Relaxed structures from a DFT study of Ga on In's site in free-standing monolayer InSe

They can include metastable forms and reference structures, such as a clean host or a free molecule. Learned potentials proposed many of the starting structures, and made any amorphous part.

A slab (GaIn71Se72, charge +2), relaxed in r2SCAN+rVV10:
144
Lattice="24.0428 0 0 -12.0214 20.8217 0 0 0 21" pbc="T T F"
Se 4.043 2.335 7.785
Se 8.027 2.312 7.845
Se 12.018 2.309 7.847
Se 16.009 2.312 7.845
Se 19.994 2.336 7.784
Se -0.003 2.496 7.791
Se -2.016 5.804 7.836
Se 2.009 5.804 7.837
Se 6.016 5.796 7.844
Se 10.017 5.784 7.848
Se 14.019 5.784 7.847
Se 18.021 5.797 7.844
Se 12.018 9.249 7.846
Se -4.011 9.261 7.846
Se -0.003 9.258 7.841
Se 4.005 9.261 7.846
Se 8.008 9.254 7.847
Se 16.028 9.254 7.847
Se -6.007 12.718 7.846
Se -2.005 12.724 7.847
Se 1.999 12.724 7.847
Se 6.001 12.718 7.845
Se 10.007 12.71 7.845
Se 14.03 12.709 7.844
Se 12.019 16.148 7.783
Se -8.003 16.174 7.835
Se -4.005 16.19 7.842
Se -0.003 16.192 7.846
Se 3.999 16.191 7.842
Se 7.996 16.174 7.834
Se -9.861 19.571 7.793
Se 9.855 19.571 7.794
Se -5.99 19.661 7.835
Se -1.999 19.661 7.847
Se 1.992 19.66 7.846
Se 5.984 19.661 7.834
In 24.04 -0.002 8.09
In 8.044 0.004 9.126
In 12.018 0.002 9.131
In 15.992 0.003 9.125
In 4.108 0.071 9.102
In 19.928 0.072 9.101
In 2.115 3.521 9.102
In 6.054 3.496 9.114
In 10.031 3.478 9.129
In 14.006 3.479 9.128
In 17.983 3.497 9.113
In 21.923 3.522 9.101
In 8.027 6.948 9.128
In 12.018 6.939 9.129
In 16.009 6.948 9.128
In -0.003 6.962 9.117
In 4.025 6.965 9.125
In 20.012 6.965 9.126
In -2.006 10.417 9.126
In 2 10.417 9.126
In 6.01 10.408 9.131
In 10.015 10.391 9.127
In 14.021 10.391 9.128
In 18.027 10.408 9.131
In 7.998 13.849 9.125
In 12.019 13.826 9.113
In 16.038 13.849 9.126
In -4.004 13.876 9.126
In -0.003 13.88 9.127
In 3.998 13.876 9.126
In 10.026 17.222 9.1
In 14.011 17.224 9.102
In -5.995 17.339 9.116
In -2 17.346 9.126
In 1.994 17.346 9.126
In 5.989 17.34 9.116
In 8.028 0.003 11.915
In 12.019 0.001 11.919
In 16.009 0.003 11.914
In 4.08 0.085 11.878
In 19.956 0.086 11.877
In 2.112 3.491 11.879
In 6.054 3.497 11.907
In 10.03 3.477 11.916
In 14.007 3.477 11.916
In 17.983 3.497 11.906
In 21.926 3.49 11.878
In 8.025 6.949 11.916
In 12.018 6.94 11.917
In 16.011 6.948 11.915
In -0.003 6.95 11.899
In 4.017 6.952 11.914
In 20.02 6.952 11.915
In -2.005 10.414 11.913
In 1.999 10.413 11.912
In 6.009 10.409 11.919
In 10.014 10.393 11.915
In 14.022 10.393 11.915
In 18.027 10.409 11.919
In 12.019 13.827 11.907
In -4.006 13.879 11.913
In -0.003 13.88 11.913
In 4.001 13.879 11.912
In 8.006 13.863 11.914
In 16.03 13.864 11.914
In 10.053 17.241 11.877
In 13.985 17.243 11.878
In -6.005 17.345 11.898
In -2.004 17.347 11.913
In 1.997 17.348 11.912
In 5.999 17.346 11.898
Ga 12.017 20.82 12.792
Se -0.003 2.31 13.096
Se -10.021 19.665 13.095
Se 10.014 19.664 13.093
Se 4.036 2.331 13.217
Se 8.018 2.313 13.191
Se 12.019 2.31 13.199
Se 16.019 2.313 13.189
Se 20.002 2.331 13.216
Se -1.998 5.758 13.174
Se 1.991 5.759 13.175
Se 6.012 5.789 13.191
Se 10.016 5.784 13.196
Se 14.021 5.784 13.196
Se 18.025 5.789 13.191
Se -0.003 9.242 13.188
Se -4.005 9.251 13.194
Se 3.999 9.251 13.194
Se 8.009 9.254 13.198
Se 12.018 9.252 13.196
Se 16.027 9.254 13.198
Se -6.013 12.728 13.194
Se -2.007 12.723 13.191
Se 2.001 12.723 13.191
Se 6.007 12.728 13.195
Se 10.012 12.717 13.19
Se 14.025 12.716 13.19
Se -8.034 16.213 13.175
Se -4.02 16.199 13.188
Se -0.003 16.194 13.192
Se 4.014 16.199 13.187
Se 8.027 16.213 13.174
Se 12.018 16.157 13.217
Se -6.039 19.667 13.175
Se -2.01 19.66 13.195
Se 2.005 19.66 13.195
Se 6.033 19.668 13.175

A slab (GaIn71Se72, charge +2), relaxed in r2SCAN+rVV10:
144
Lattice="24.0428 0 0 -12.0214 20.8217 0 0 0 21" pbc="T T F"
Se 4.028 2.325 7.839
Se 8.014 2.307 7.824
Se 12.015 2.305 7.848
Se 16.025 2.304 7.83
Se 20.01 2.321 7.808
Se -2.009 5.8 7.813
Se 2.004 5.805 7.822
Se 6.005 5.787 7.824
Se 18.037 5.782 7.833
Se 4.008 9.249 7.837
Se -4.01 9.25 7.833
Se -0.004 9.252 7.832
Se 8.004 9.253 7.848
Se -6.016 12.724 7.833
Se 6.014 12.719 7.843
Se 10.008 12.726 7.83
Se 14.026 12.73 7.834
Se -8.003 16.182 7.814
Se -4.011 16.192 7.831
Se 4.009 16.196 7.845
Se 7.997 16.182 7.805
Se 12.015 16.169 7.81
Se -5.992 19.654 7.822
Se -2.007 19.668 7.835
Se 2.001 19.67 7.842
Se 5.991 19.656 7.804
Se 10.003 5.775 7.868
Se 14.026 5.775 7.885
Se 12.014 9.26 7.885
Se 16.034 9.258 7.867
Se -2.015 12.718 7.863
Se 2.006 12.717 7.88
Se -0.005 16.201 7.878
Se 10.025 19.669 7.946
Se -0.008 2.293 7.965
Se -10.039 19.668 7.966
In 4.06 0.011 9.09
In 8.019 0.004 9.116
In 19.974 0.018 9.087
In 10.008 3.45 9.119
In 14.025 3.439 9.118
In 2.04 3.51 9.09
In 6.04 3.487 9.111
In 18.013 3.473 9.108
In 21.978 3.507 9.088
In -4.008 6.944 9.114
In -0.007 6.943 9.105
In 4.013 6.942 9.117
In 7.992 6.942 9.12
In 12.008 6.933 9.118
In 16.048 6.938 9.116
In -5.994 10.421 9.119
In -2.008 10.394 9.115
In 2.003 10.384 9.116
In 6 10.41 9.121
In 9.991 10.426 9.118
In 14.032 10.429 9.117
In -8.012 13.878 9.115
In -4.025 13.887 9.115
In -0.011 13.876 9.114
In 4.023 13.885 9.115
In 8.012 13.884 9.115
In 12.014 13.863 9.109
In -6.011 17.344 9.105
In 10.003 17.29 9.088
In 14.026 17.281 9.089
In -2.027 17.364 9.116
In 2.015 17.364 9.115
In 6.018 17.356 9.104
In -0.006 20.812 9.12
In 4.008 20.817 9.114
In 12.006 20.813 9.243
In 4.036 0.025 11.878
In 8.007 0.004 11.903
In 19.997 0.031 11.871
In 10.007 3.448 11.907
In 14.026 3.438 11.906
In 2.04 3.482 11.878
In 6.04 3.487 11.897
In 18.013 3.472 11.895
In 21.979 3.48 11.873
In -4.002 6.934 11.902
In -0.007 6.934 11.891
In 4.007 6.931 11.904
In 7.99 6.942 11.907
In 12.008 6.933 11.91
In 16.049 6.937 11.906
In -5.993 10.421 11.907
In -2.008 10.391 11.902
In 2.002 10.382 11.903
In 6 10.41 11.909
In 9.991 10.428 11.907
In 14.032 10.43 11.907
In -8.018 13.889 11.902
In -4.027 13.889 11.902
In -0.011 13.876 11.906
In 4.026 13.887 11.904
In 8.018 13.895 11.903
In 12.014 13.863 11.896
In -6.019 17.348 11.891
In 10.025 17.303 11.872
In 14.003 17.294 11.874
In -2.03 17.365 11.903
In 2.017 17.365 11.904
In 6.026 17.36 11.889
In -0.006 20.812 11.908
In 4.021 20.817 11.902
Ga 12.007 20.813 11.903
Se -0.01 2.194 12.966
Se -10.126 19.716 12.966
Se 10.108 19.718 12.979
Se 14.028 5.774 13.139
Se 12.015 9.262 13.141
Se 2.007 12.716 13.139
Se -0.005 16.203 13.14
Se 4.019 2.32 13.155
Se 8.007 2.306 13.195
Se 12.015 2.305 13.178
Se 16.033 2.304 13.185
Se 20.019 2.314 13.178
Se -1.995 5.763 13.178
Se 1.988 5.768 13.173
Se 6.001 5.781 13.196
Se 10.002 5.774 13.159
Se 18.042 5.776 13.181
Se -4.006 9.241 13.185
Se -0.005 9.238 13.179
Se 4.003 9.241 13.185
Se 8.004 9.253 13.179
Se 16.034 9.257 13.157
Se -6.021 12.732 13.185
Se -2.018 12.717 13.155
Se 6.02 12.728 13.178
Se 10.012 12.733 13.187
Se 14.023 12.736 13.182
Se -8.028 16.213 13.178
Se -4.023 16.199 13.18
Se 4.022 16.204 13.166
Se 8.023 16.215 13.185
Se 12.014 16.18 13.179
Se -6.032 19.66 13.172
Se -2.017 19.668 13.186
Se 2.011 19.671 13.178
Se 6.032 19.663 13.185

A slab (GaIn71Se72), relaxed in r2SCAN+rVV10:
144
Lattice="24.0428 0 0 -12.0214 20.8217 0 0 0 21" pbc="T T F"
Se 4.014 2.317 7.818
Se 8.016 2.313 7.848
Se 12.022 2.313 7.849
Se 16.027 2.313 7.847
Se 20.029 2.318 7.815
Se -2.003 5.785 7.83
Se 2.004 5.785 7.83
Se 6.011 5.786 7.847
Se 14.026 5.784 7.85
Se 18.033 5.786 7.847
Se -4.008 9.254 7.849
Se 0 9.254 7.843
Se 4.009 9.253 7.849
Se 8.014 9.255 7.849
Se 12.022 9.255 7.85
Se 16.029 9.255 7.849
Se -6.012 12.725 7.849
Se -2.003 12.725 7.846
Se 2.004 12.725 7.846
Se 6.013 12.725 7.849
Se 10.017 12.724 7.847
Se 14.027 12.724 7.847
Se -8.013 16.196 7.832
Se -4.007 16.195 7.845
Se 0 16.196 7.846
Se 4.007 16.195 7.844
Se 8.013 16.195 7.83
Se 12.022 16.186 7.815
Se -6.009 19.665 7.83
Se 2.004 19.667 7.85
Se 6.01 19.664 7.83
Se 0 2.273 7.887
Se 10.018 5.784 7.85
Se -10.052 19.686 7.886
Se -2.004 19.667 7.851
Se 10.054 19.686 7.89
In 4.011 0.007 9.099
In 12.022 0.001 9.126
In 20.032 0.009 9.099
In 2.013 3.47 9.099
In 6.006 3.468 9.114
In 10.018 3.47 9.125
In 14.025 3.47 9.124
In 18.037 3.468 9.114
In 22.029 3.469 9.099
In -4.001 6.937 9.119
In 0.001 6.936 9.11
In 4.003 6.937 9.12
In 8.014 6.941 9.124
In 12.022 6.941 9.125
In 16.03 6.941 9.124
In -6.01 10.412 9.125
In -2.002 10.411 9.12
In 2.003 10.411 9.12
In 6.011 10.411 9.125
In 10.018 10.412 9.124
In 14.026 10.412 9.124
In -8.015 13.889 9.12
In -4.007 13.883 9.121
In 0 13.882 9.121
In 4.007 13.882 9.121
In 8.015 13.889 9.12
In 12.022 13.887 9.114
In 10.023 17.343 9.098
In 14.018 17.345 9.099
In -6.014 17.355 9.112
In -2.004 17.351 9.121
In 2.004 17.351 9.121
In 6.015 17.354 9.111
In -4.013 20.819 9.121
In 4.014 20.819 9.12
In 0.002 0.001 9.26
Ga 0.003 0.001 11.898
In 3.989 0.02 11.879
In 12.023 0 11.911
In 20.056 0.021 11.878
In 2.011 3.443 11.879
In 22.033 3.442 11.878
In 6.007 3.469 11.901
In 10.018 3.469 11.909
In 14.027 3.469 11.909
In 18.038 3.468 11.9
In -3.995 6.926 11.906
In 0.001 6.928 11.895
In 3.996 6.927 11.907
In 8.013 6.941 11.909
In 12.022 6.941 11.91
In 16.032 6.941 11.908
In -6.009 10.412 11.91
In -2.002 10.408 11.905
In 2.002 10.408 11.905
In 6.011 10.412 11.91
In 10.017 10.413 11.909
In 14.027 10.413 11.908
In -8.021 13.899 11.907
In -4.008 13.884 11.906
In 0 13.882 11.906
In 4.009 13.884 11.905
In 8.022 13.899 11.907
In 12.022 13.887 11.9
In -6.021 17.359 11.897
In -2.006 17.352 11.906
In 2.007 17.352 11.906
In 6.023 17.358 11.896
In 10.046 17.358 11.878
In 13.996 17.361 11.879
In -4.025 20.819 11.907
In 4.027 20.819 11.907
Se 0 2.178 13.06
Se -10.135 19.735 13.061
Se 10.137 19.734 13.057
Se 4.006 2.313 13.183
Se 8.01 2.313 13.179
Se 12.022 2.314 13.185
Se 16.035 2.313 13.178
Se 20.037 2.314 13.185
Se -1.989 5.75 13.172
Se 1.99 5.751 13.173
Se 6.007 5.781 13.179
Se 10.017 5.784 13.183
Se 14.028 5.784 13.183
Se 18.037 5.781 13.178
Se -4.003 9.245 13.178
Se 0 9.242 13.175
Se 4.004 9.246 13.178
Se 8.014 9.255 13.185
Se 12.022 9.257 13.183
Se 16.03 9.255 13.185
Se -6.016 12.732 13.179
Se -2.004 12.724 13.18
Se 2.005 12.724 13.18
Se 6.017 12.733 13.179
Se 10.02 12.73 13.178
Se 14.024 12.73 13.179
Se -8.037 16.224 13.172
Se -4.018 16.201 13.176
Se 0.001 16.197 13.18
Se 4.018 16.201 13.176
Se 8.037 16.224 13.174
Se 12.021 16.197 13.185
Se -6.046 19.67 13.175
Se -2.012 19.667 13.179
Se 2.015 19.667 13.179
Se 6.048 19.67 13.173

A slab (GaIn71Se72), relaxed in r2SCAN+rVV10:
144
Lattice="24.0428 0 0 -12.0214 20.8217 0 0 0 21" pbc="T T F"
Se 4.018 2.319 7.831
Se 16.025 2.314 7.837
Se 20.031 2.321 7.803
Se -1.999 5.787 7.826
Se 2.008 5.787 7.84
Se 14.023 5.785 7.848
Se 18.034 5.789 7.839
Se -4.006 9.255 7.848
Se 0.003 9.254 7.849
Se 16.029 9.256 7.844
Se -6.011 12.726 7.848
Se -2.003 12.725 7.846
Se 2.004 12.722 7.849
Se 6.011 12.72 7.85
Se 10.018 12.722 7.847
Se 14.027 12.723 7.846
Se -8.011 16.196 7.83
Se -4.006 16.196 7.846
Se -0.001 16.194 7.845
Se 4.007 16.192 7.838
Se 8.015 16.193 7.822
Se 12.029 16.187 7.811
Se -6.009 19.666 7.838
Se 2.001 19.666 7.844
Se 6.009 19.664 7.814
Se 0.005 2.277 7.881
Se 8.016 2.314 7.859
Se 12.018 2.314 7.851
Se 6.012 5.787 7.861
Se 10.015 5.784 7.862
Se 4.01 9.251 7.862
Se 8.013 9.253 7.86
Se 12.02 9.254 7.851
Se -10.051 19.686 7.882
Se -2.007 19.667 7.854
Se 10.056 19.685 7.882
In 4.008 0.006 9.106
In 8.007 -0.002 9.13
In 12.021 0 9.125
In 20.029 0.01 9.084
In 2.012 3.47 9.106
In 6.009 3.47 9.129
In 10.018 3.469 9.134
In 14.026 3.47 9.119
In 18.037 3.468 9.101
In 22.032 3.469 9.09
In -3.999 6.936 9.114
In 0.001 6.936 9.115
In 4.004 6.937 9.135
In 8.014 6.941 9.139
In 12.023 6.941 9.129
In 16.03 6.942 9.118
In -6.011 10.412 9.122
In -2.002 10.412 9.121
In 2.003 10.411 9.128
In 6.011 10.412 9.135
In 10.019 10.412 9.129
In 14.026 10.411 9.122
In -8.015 13.888 9.118
In -4.006 13.883 9.121
In 0 13.882 9.122
In 4.008 13.882 9.12
In 8.015 13.888 9.116
In 12.023 13.888 9.113
In 10.028 17.341 9.091
In 14.022 17.347 9.096
In -6.014 17.354 9.114
In -2.003 17.351 9.123
In 2.005 17.351 9.115
In 6.015 17.355 9.099
In 4.014 20.819 9.107
In 0.004 0.003 9.25
Ga 0.001 -0.001 11.885
In 3.984 0.015 11.884
In 7.996 -0.001 11.917
In 12.022 0.001 11.91
In 16.049 -0.002 11.894
In 20.055 0.021 11.862
In 2.01 3.444 11.885
In 22.032 3.443 11.87
In 6.01 3.47 11.915
In 10.018 3.469 11.919
In 14.027 3.469 11.904
In 18.038 3.468 11.887
In -3.994 6.926 11.9
In 0.001 6.927 11.9
In 3.997 6.926 11.922
In 8.012 6.942 11.924
In 12.023 6.942 11.914
In 16.032 6.942 11.902
In -6.01 10.412 11.907
In -2.001 10.409 11.906
In 2.003 10.408 11.913
In 6.011 10.413 11.92
In 10.018 10.414 11.913
In 14.027 10.413 11.907
In -8.021 13.901 11.905
In -4.007 13.885 11.906
In 0.001 13.882 11.907
In 4.011 13.884 11.904
In 8.021 13.9 11.903
In 12.023 13.89 11.898
In -6.019 17.359 11.898
In -2.004 17.353 11.907
In 2.01 17.352 11.9
In 6.025 17.36 11.884
In 10.049 17.359 11.869
In 14.003 17.365 11.875
Se 10.134 19.735 13.043
Se -0.003 2.172 13.052
Se -10.142 19.735 13.06
Se 4.005 2.31 13.188
Se 8.012 2.312 13.193
Se 12.027 2.313 13.187
Se 16.038 2.312 13.167
Se 20.037 2.311 13.17
Se -1.992 5.747 13.169
Se 1.987 5.749 13.182
Se 6.008 5.781 13.197
Se 10.02 5.784 13.193
Se 14.031 5.783 13.18
Se 18.037 5.778 13.169
Se -4.003 9.244 13.174
Se -0.001 9.241 13.179
Se 4.004 9.247 13.189
Se 8.016 9.259 13.195
Se 12.024 9.258 13.186
Se 16.031 9.254 13.182
Se -6.017 12.733 13.176
Se -2.004 12.724 13.181
Se 2.007 12.727 13.182
Se 6.018 12.737 13.181
Se 10.02 12.734 13.177
Se 14.024 12.73 13.175
Se -8.036 16.225 13.173
Se -4.015 16.202 13.178
Se 0.005 16.198 13.179
Se 4.023 16.204 13.168
Se 8.038 16.228 13.163
Se 12.025 16.201 13.176
Se -6.048 19.668 13.179
Se -2.01 19.666 13.183
Se 2.018 19.668 13.171
Se 6.048 19.671 13.161

A slab (GaIn71Se72, charge +1, net moment 1 μB), relaxed in r2SCAN+rVV10:
144
Lattice="24.0428 0 0 -12.0214 20.8217 0 0 0 21" pbc="T T F"
Se 4.028 2.324 7.832
Se 8.02 2.31 7.836
Se 16.021 2.311 7.838
Se 20.013 2.322 7.814
Se -2.008 5.799 7.828
Se 2.005 5.802 7.824
Se 6.01 5.79 7.834
Se 18.03 5.788 7.837
Se -4.009 9.256 7.845
Se -0.002 9.258 7.838
Se 4.005 9.255 7.843
Se 8.009 9.253 7.85
Se -6.01 12.722 7.846
Se 2.001 12.722 7.85
Se 6.008 12.722 7.845
Se 10.012 12.72 7.836
Se 14.028 12.719 7.834
Se -8.004 16.184 7.829
Se -4.004 16.191 7.839
Se 4.002 16.193 7.839
Se 7.998 16.185 7.811
Se 12.018 16.17 7.81
Se -5.994 19.657 7.829
Se -2.004 19.663 7.847
Se 2 19.665 7.847
Se 5.995 19.657 7.814
Se -0.006 2.291 7.946
Se 12.019 2.31 7.852
Se 10.014 5.781 7.857
Se 14.024 5.782 7.857
Se 12.02 9.254 7.856
Se 16.03 9.255 7.852
Se -2.006 12.723 7.852
Se -0.003 16.194 7.851
Se -10.039 19.67 7.944
Se 10.035 19.675 7.927
In 4.05 0.011 9.094
In 8.022 0.002 9.121
In 19.988 0.015 9.09
In 2.038 3.502 9.091
In 6.033 3.483 9.113
In 10.016 3.465 9.124
In 14.023 3.465 9.121
In 18.015 3.479 9.11
In 21.99 3.499 9.095
In -0.002 6.949 9.109
In 4.012 6.946 9.117
In 8.009 6.941 9.122
In 12.019 6.939 9.123
In 16.031 6.942 9.122
In 20.028 6.948 9.119
In -6.009 10.413 9.126
In -2.005 10.409 9.122
In 2 10.408 9.12
In 6.006 10.411 9.122
In 10.012 10.412 9.119
In 14.027 10.413 9.121
In -4.009 13.881 9.123
In -0.002 13.88 9.122
In 4.005 13.881 9.117
In 8.011 13.88 9.111
In 12.021 13.862 9.107
In 16.029 13.871 9.118
In -6.004 17.344 9.112
In -2.007 17.35 9.123
In 6.007 17.349 9.102
In 10.008 17.301 9.086
In 14.023 17.296 9.094
In 2.002 17.35 9.118
In -0.003 20.818 9.125
In 4.004 20.819 9.114
In 12.013 20.817 9.241
In 4.03 0.025 11.877
In 8.008 0 11.908
In 20.015 0.029 11.869
In 2.036 3.477 11.874
In 6.033 3.482 11.897
In 10.014 3.463 11.91
In 14.024 3.463 11.907
In 18.016 3.478 11.896
In 21.996 3.466 11.877
In -0.004 6.941 11.895
In 4.004 6.936 11.904
In 8.006 6.94 11.908
In 12.019 6.939 11.91
In 16.032 6.942 11.908
In 20.035 6.935 11.906
In -6.008 10.412 11.913
In -2.005 10.406 11.908
In 1.999 10.406 11.906
In 6.004 10.411 11.908
In 10.011 10.413 11.905
In 14.028 10.415 11.907
In -4.012 13.883 11.909
In -0.003 13.879 11.908
In 4.007 13.882 11.903
In 8.017 13.892 11.898
In 12.021 13.864 11.893
In 16.024 13.883 11.905
In -6.012 17.349 11.897
In -2.011 17.35 11.908
In 10.031 17.319 11.865
In 14.002 17.315 11.874
In 2.004 17.35 11.904
In 6.014 17.352 11.887
In -0.003 20.816 11.911
In 4.016 20.819 11.9
Ga 12.009 20.814 11.897
Se 0 2.185 12.984
Se -10.128 19.727 12.987
Se 10.118 19.721 13
Se 4.014 2.319 13.163
Se 8.01 2.309 13.19
Se 12.02 2.31 13.181
Se 16.031 2.308 13.179
Se 20.021 2.312 13.177
Se -1.994 5.759 13.171
Se 1.99 5.765 13.172
Se 6.004 5.782 13.187
Se 10.012 5.78 13.175
Se 14.026 5.78 13.173
Se 18.033 5.78 13.183
Se -4.005 9.245 13.184
Se -0.002 9.244 13.182
Se 4.001 9.246 13.181
Se 8.01 9.254 13.178
Se 12.018 9.257 13.171
Se 16.028 9.255 13.18
Se -6.017 12.729 13.184
Se -2.008 12.722 13.178
Se 2.004 12.722 13.175
Se 6.015 12.732 13.172
Se 10.014 12.729 13.175
Se 14.022 12.728 13.183
Se -8.031 16.215 13.17
Se -4.017 16.198 13.185
Se -0.001 16.196 13.176
Se 4.017 16.2 13.171
Se 8.028 16.218 13.171
Se 12.012 16.184 13.172
Se -6.034 19.663 13.177
Se -2.013 19.663 13.184
Se 2.012 19.664 13.175
Se 6.037 19.663 13.171

A slab (GaIn71Se72, charge +1, net moment 1 μB), relaxed in r2SCAN+rVV10:
144
Lattice="24.0428 0 0 -12.0214 20.8217 0 0 0 21" pbc="T T F"
Se 4.027 2.324 7.839
Se 8.021 2.309 7.834
Se 12.018 2.308 7.85
Se 16.02 2.309 7.838
Se 20.011 2.32 7.812
Se -2.009 5.801 7.824
Se 2.003 5.806 7.829
Se 6.011 5.791 7.833
Se 18.029 5.788 7.837
Se -4.009 9.256 7.845
Se -0.003 9.261 7.835
Se 4.004 9.257 7.843
Se 8.008 9.253 7.848
Se -6.01 12.722 7.846
Se -2.007 12.723 7.849
Se 6.007 12.722 7.847
Se 10.01 12.719 7.836
Se 14.028 12.719 7.836
Se -8.002 16.182 7.822
Se -4.003 16.189 7.837
Se 4.002 16.192 7.841
Se 7.998 16.185 7.812
Se 12.015 16.169 7.811
Se -5.992 19.653 7.83
Se -2.002 19.661 7.845
Se 1.999 19.663 7.849
Se 5.994 19.656 7.814
Se 10.013 5.78 7.852
Se 14.023 5.781 7.855
Se 12.018 9.253 7.854
Se 16.03 9.254 7.851
Se 2 12.722 7.851
Se -0.004 16.193 7.852
Se -10.044 19.67 7.95
Se 10.029 19.671 7.925
Se -0.008 2.288 7.95
In 4.051 0.008 9.092
In 8.025 0.001 9.12
In 19.987 0.014 9.091
In 2.033 3.504 9.09
In 6.04 3.487 9.112
In 10.018 3.466 9.122
In 14.022 3.464 9.121
In 18.013 3.477 9.109
In 21.986 3.501 9.092
In 4.014 6.949 9.117
In 8.011 6.942 9.121
In 12.017 6.938 9.122
In 16.029 6.941 9.12
In 20.027 6.946 9.118
In -0.007 6.954 9.108
In -6.009 10.411 9.124
In -2.005 10.41 9.121
In 2 10.408 9.12
In 6.006 10.411 9.122
In 10.01 10.411 9.119
In 14.026 10.411 9.119
In -4.008 13.88 9.122
In -0.004 13.879 9.123
In 4.004 13.881 9.119
In 8.01 13.881 9.114
In 12.018 13.861 9.107
In 16.029 13.872 9.116
In -6.004 17.338 9.109
In -2.008 17.349 9.122
In 2.002 17.349 9.12
In 6.007 17.349 9.105
In 10.006 17.301 9.09
In 14.026 17.29 9.091
In -0.003 20.817 9.125
In 4.005 20.818 9.116
In 12.004 20.811 9.243
In 4.027 0.021 11.876
In 8.012 0.001 11.907
In 20.011 0.026 11.872
In 2.033 3.477 11.875
In 6.04 3.487 11.897
In 10.017 3.465 11.908
In 14.023 3.462 11.907
In 18.013 3.478 11.896
In 21.986 3.475 11.874
In -0.008 6.946 11.894
In 4.008 6.938 11.904
In 8.009 6.942 11.907
In 12.017 6.938 11.909
In 16.03 6.941 11.907
In 20.033 6.936 11.905
In -6.009 10.412 11.911
In -2.004 10.408 11.907
In 1.999 10.406 11.906
In 6.005 10.411 11.909
In 10.01 10.413 11.905
In 14.026 10.413 11.906
In -4.01 13.882 11.908
In -0.003 13.879 11.909
In 4.007 13.883 11.905
In 8.017 13.892 11.902
In 12.018 13.861 11.894
In 16.023 13.882 11.903
In -6.011 17.342 11.895
In 10.028 17.316 11.871
In 14.004 17.302 11.873
In -2.01 17.35 11.908
In 2.005 17.35 11.906
In 6.015 17.353 11.891
In -0.002 20.817 11.912
In 4.018 20.818 11.903
Ga 12.006 20.814 11.898
Se -0.009 2.189 12.978
Se -10.13 19.717 12.979
Se 10.116 19.721 13.002
Se 4.018 2.32 13.154
Se 8.013 2.31 13.189
Se 12.019 2.31 13.182
Se 16.029 2.308 13.181
Se 20.019 2.315 13.177
Se -1.995 5.763 13.173
Se 1.989 5.768 13.167
Se 6.007 5.785 13.188
Se 10.012 5.781 13.177
Se 14.025 5.78 13.173
Se 18.032 5.781 13.183
Se -4.005 9.246 13.182
Se -0.003 9.246 13.184
Se 4.001 9.247 13.183
Se 8.01 9.254 13.18
Se 12.018 9.256 13.172
Se 16.028 9.254 13.178
Se -6.017 12.73 13.181
Se -2.008 12.722 13.18
Se 2.004 12.721 13.176
Se 6.015 12.731 13.175
Se 10.013 12.727 13.179
Se 14.022 12.727 13.181
Se -8.028 16.211 13.174
Se -4.016 16.196 13.185
Se -0.002 16.196 13.177
Se 4.016 16.2 13.175
Se 8.025 16.216 13.178
Se 12.014 16.18 13.174
Se -6.033 19.66 13.169
Se -2.012 19.663 13.185
Se 2.012 19.665 13.177
Se 6.035 19.662 13.178
